Relaxed point defects in Al4TiO8 (C2/m)

Each is one defect in a periodic cell, named by the atoms that it adds and removes. Nearby atoms may have rearranged, and its site needn't be the most stable one. Unless it was free, the lattice is the bulk crystal's, which may come from another functional.

Al in place of one Ti atom (Al81O160Ti19, charge -1), relaxed in r2SCAN:
260
Lattice="0 14.6735 0 -11.0077 7.3368 7.6855 1.4317 0 15.3673" pbc="T T T"
Al 0 0.001 0
Ti 0 2.859 0
Ti 0 5.844 0
Ti 0 8.833 0
Ti 0 11.817 0
Al -1.911 1.459 2.194
Al -1.92 4.398 2.215
Al -1.918 7.337 2.215
Al -1.92 10.276 2.215
Al -1.911 13.215 2.195
O -2.85 2.927 2.422
O -2.852 5.869 2.43
O -2.851 8.806 2.43
O -2.85 11.747 2.422
O -2.855 14.674 2.428
O -0.674 1.471 3.507
O -0.67 4.406 3.51
O -0.668 7.337 3.51
O -0.67 10.267 3.51
O -0.674 13.202 3.507
O -4.481 4.401 4.177
O -4.483 7.337 4.177
O -4.481 10.273 4.177
O -4.483 13.206 4.178
O -4.483 16.142 4.178
Al -0.459 2.93 4.844
Al -0.459 11.744 4.844
Al -0.462 14.674 4.84
Al -6.332 4.404 4.857
Al -0.463 5.868 4.852
Al -6.331 7.337 4.857
Al -0.464 8.806 4.853
Al -6.333 10.27 4.857
Al -6.329 13.206 4.856
Al -6.329 16.142 4.856
O -2.292 2.935 5.258
O -2.295 5.87 5.26
O -2.295 8.804 5.26
O -2.292 11.739 5.258
O -2.292 14.674 5.258
Al -3.221 4.401 5.457
Al -3.224 7.337 5.458
Al -3.222 10.273 5.457
Al -3.219 13.207 5.454
Al -3.219 16.141 5.454
O -0.115 1.465 5.942
O -0.118 4.4 5.944
O -5.975 5.87 5.944
O -0.119 7.337 5.945
O -5.975 8.804 5.944
O -0.118 10.274 5.944
O -5.98 11.738 5.945
O -0.115 13.209 5.942
O -5.979 14.674 5.945
O -5.98 17.609 5.945
O -3.997 4.402 7.04
O -3.996 7.337 7.042
O -3.997 10.273 7.04
O -9.859 11.737 7.044
O -3.997 13.206 7.037
O -9.864 14.674 7.043
O -3.997 16.141 7.037
O -9.859 17.612 7.044
O -9.878 8.776 7.053
O -9.879 20.571 7.053
Ti 0.716 1.466 7.684
Ti 0.716 4.399 7.684
Ti -5.147 5.869 7.683
Ti 0.716 7.337 7.684
Ti -5.147 8.804 7.683
Ti 0.716 10.275 7.684
Ti -5.146 11.739 7.683
Ti 0.716 13.208 7.684
Ti -5.143 14.674 7.682
Ti -5.145 17.608 7.683
O -0.433 2.934 8.329
O -0.433 5.87 8.327
O -6.291 7.337 8.326
O -0.433 8.804 8.327
O -6.292 10.273 8.329
O -0.433 11.74 8.329
O -6.291 13.207 8.329
O -0.432 14.674 8.334
O -6.291 16.14 8.329
O -6.291 19.075 8.329
O -4.311 5.869 9.424
O -10.194 7.336 9.383
O -4.311 8.805 9.424
O -10.171 10.281 9.426
O -4.31 11.741 9.424
O -10.169 13.206 9.43
O -4.309 14.674 9.425
O -10.169 16.14 9.431
O -4.31 17.607 9.424
O -10.171 19.066 9.426
Al -1.198 2.934 9.918
Al -1.205 5.869 9.91
Al -7.077 7.337 9.904
Al -1.205 8.804 9.91
Al -7.073 10.272 9.909
Al -1.198 11.74 9.917
Al -7.068 13.207 9.91
Al -1.194 14.674 9.925
Al -7.068 16.14 9.91
Al -7.073 19.076 9.91
O -2.136 4.401 10.112
O -7.998 5.868 10.109
O -2.138 7.337 10.111
O -7.998 8.806 10.109
O -2.136 10.273 10.111
O -7.995 11.741 10.116
O -2.132 13.208 10.116
O -7.995 14.674 10.116
O -2.132 16.14 10.116
O -7.994 17.606 10.116
Al -3.965 4.401 10.512
Al -3.968 7.337 10.512
Al -9.848 8.779 10.457
Al -3.965 10.273 10.512
Al -9.832 11.735 10.508
Al -3.961 13.207 10.514
Al -9.831 14.673 10.507
Al -3.961 16.14 10.514
Al -9.831 17.612 10.509
Al -9.848 20.568 10.458
O 0.055 2.939 11.195
O -5.811 4.402 11.191
O 0.052 5.871 11.189
O -5.814 7.337 11.188
O 0.052 8.803 11.189
O -5.811 10.272 11.191
O 0.055 11.734 11.195
O -5.808 13.207 11.192
O 0.057 14.674 11.21
O -5.808 16.14 11.192
O -9.633 7.337 11.842
O -3.768 5.871 11.86
O -3.768 8.804 11.86
O -9.631 10.276 11.858
O -3.765 11.738 11.862
O -9.628 13.208 11.864
O -3.762 14.674 11.865
O -9.628 16.14 11.864
O -3.765 17.609 11.862
O -9.631 19.071 11.858
Al 0.256 4.398 12.545
Al -5.615 5.871 12.538
Al 0.256 7.337 12.546
Al -5.615 8.804 12.538
Al 0.256 10.276 12.544
Al -5.611 11.738 12.54
Al -5.608 14.674 12.541
Al -5.61 17.61 12.54
Al 0.272 1.442 12.595
Al 0.272 13.231 12.595
O -1.581 4.405 12.937
O -7.444 5.871 12.937
O -1.581 7.337 12.937
O -7.444 8.803 12.937
O -1.582 10.269 12.937
O -7.44 11.738 12.941
O -1.578 13.205 12.943
O -7.438 14.674 12.942
O -1.578 16.142 12.943
O -7.44 17.61 12.941
Al -2.503 2.935 13.143
Al -2.508 5.87 13.142
Al -8.382 7.337 13.127
Al -2.508 8.804 13.142
Al -8.378 10.27 13.135
Al -2.503 11.739 13.143
Al -8.371 13.206 13.143
Al -2.499 14.674 13.149
Al -8.371 16.141 13.143
Al -8.378 19.077 13.135
O 0.595 2.944 13.626
O -5.266 4.404 13.629
O 0.593 5.87 13.622
O -5.267 7.337 13.628
O 0.594 8.804 13.622
O -5.266 10.27 13.629
O 0.595 11.73 13.626
O -5.265 13.205 13.629
O -5.265 16.142 13.629
O 0.618 14.673 13.669
O -3.284 2.936 14.724
O -3.285 5.871 14.724
O -9.144 7.337 14.719
O -3.285 8.803 14.724
O -9.143 10.271 14.724
O -3.285 11.738 14.724
O -9.143 13.206 14.726
O -3.285 14.674 14.726
O -9.143 16.141 14.726
O -9.143 19.077 14.724
Ti -4.43 4.402 15.37
Ti -4.433 7.337 15.37
Ti -4.431 10.271 15.37
Ti -4.429 13.206 15.37
Ti -4.429 16.141 15.37
O 0.302 1.439 15.999
O 0.283 4.4 16.009
O -5.579 5.869 16.015
O 0.288 7.337 16.009
O -5.579 8.804 16.015
O 0.283 10.275 16.008
O -5.579 11.738 16.012
O 0.303 13.234 15.999
O -5.579 14.674 16.011
O -5.579 17.609 16.012
O -3.596 4.402 17.107
O -3.596 7.337 17.108
O -9.461 8.801 17.11
O -3.596 10.272 17.107
O -9.458 11.737 17.108
O -3.601 13.206 17.108
O -9.457 14.674 17.108
O -3.601 16.141 17.108
O -9.458 17.61 17.108
O -9.461 20.546 17.111
Al -6.357 5.87 17.599
Al -6.357 8.804 17.599
Al -6.354 11.738 17.595
Al -6.352 14.674 17.595
Al -6.354 17.61 17.595
O -7.284 7.337 17.795
O -7.284 10.272 17.794
O -7.281 13.207 17.793
O -7.281 16.141 17.793
O -7.284 19.076 17.795
Al -3.247 5.869 18.196
Al -9.114 7.337 18.213
Al -3.247 8.805 18.196
Al -9.117 10.267 18.209
Al -3.244 11.74 18.196
Al -9.113 13.205 18.2
Al -3.245 14.674 18.196
Al -9.112 16.142 18.2
Al -3.243 17.607 18.196
Al -9.117 19.081 18.209
O -5.093 5.869 18.875
O -5.092 8.805 18.875
O -5.095 11.738 18.876
O -5.093 14.674 18.876
O -5.095 17.61 18.876
O -8.902 8.808 19.546
O -8.906 11.743 19.542
O -8.907 14.674 19.542
O -8.906 17.604 19.543
O -8.902 20.539 19.546
O -6.72 7.337 20.625
O -6.726 10.264 20.631
O -6.724 13.205 20.623
O -6.725 16.142 20.622
O -6.726 19.084 20.631
Al -7.656 11.735 20.837
Al -7.658 14.674 20.837
Al -7.656 17.613 20.837
Al -7.665 8.795 20.858
Al -7.665 20.552 20.858
